Computed properties of K2VI5Br (I4mm)

This crystal was modelled from Cs2VBr6 (Fm-3m; itself a constructed crystal) by replacing 83.3% of the Br by I in an ordered pattern, then replacing Cs by K.

The geometry is from r2SCAN (VASP, 500 eV cutoff) under symmetry constraints. Values from the hybrid HSE06 (VASP) and PBEsol (VASP) follow a separate relaxation.

Computing times, on virtual CPUs of a shared Intel Xeon server
Method | k-points | One run
r2SCAN (VASP) | 5×5×5 | not given
r2SCAN (GPAW) | 5×5×5 | 29 min on 8 CPUs
PBEsol (VASP) | 5×5×5 | not given
HSE06 (VASP) | 2×2×2 | not given
PBEsol+DMFT (w2dynamics) | 6×6×6 | not given
One run is the wall time to compute the 9-atom cell from scratch, at fixed geometry with those k-points, plus any analysis of its bands, orbitals and charges, which differs between methods. Semilocal runs correct the energies, forces and stresses of HSE06 (VASP) for a coarse k-mesh, and a single run's time leaves them out. DMFT's k-points and times are for primitive cells, which can have fewer atoms, and one run covers its bands and all the iterations of its loop.

The cell's proportions changed by 29% as it relaxed. A machine-learned potential finds that this structure, once disturbed, distorts and gains at least 10 meV per atom. Spin-orbit coupling is left out of the properties listed below, though the crystal holds I. The formation energy's elemental references include the Br2 molecule and the I2 molecule. The HSE06 k-mesh is coarse, which can put its gap about 0.05 eV off. Bulk K2VI5Br was computed with parallel spins. At its relaxed geometry under PBEsol, one antiparallel start ends within 15 meV per magnetic atom, so the true order is left open.

{"space_group": "I4mm (No. 107)", "abc_angstrom": [8.461, 8.461, 9.559], "angles": [90, 90, 90], "sites": [["V", "2a", 0, 0, 0.9959], ["I", "8c", 0.2667, 0.2667, 0.4983], ["Br", "2a", 0, 0, 0.7459], ["I", "2a", 0, 0, 0.2686], ["K", "4b", 0, 0.5, 0.2481]]}

Method | Band gap (eV) | Formation energy (eV/atom) | Spin moment per atom (μB) | Volume per atom (Å³)
r2SCAN | 0.34 | −1.243 | 0.11 | 38.01
HSE06 | 0.97 | −1.158 | 0.11 | 39.67
PBEsol | 0.12 | −1.092 | 0.11 | 35.40

In r2SCAN the valence edge is mainly I p and V d; the conduction edge is mainly V d and I p. r2SCAN-L in the program VASP has no result, as it failed a test of convergence. Dynamical mean-field theory (PBEsol+DMFT in w2dynamics; U = 5.8 eV and J = 0.64 eV on V d; a static U of 3 eV on Br p and 3 eV on I p) describes the paramagnet at 600 K. Such results depend on U and J, and some true Mott insulators stay metals. The paramagnet is a metal whose quasiparticles are damped, so its mass enhancement is rough. It has a mass enhancement of 2.9 and unscreened d moments of up to 1.4 μB.

At 0 K, the machine-learned potential SevenNet-0 finds a vibration that is very soft or unstable.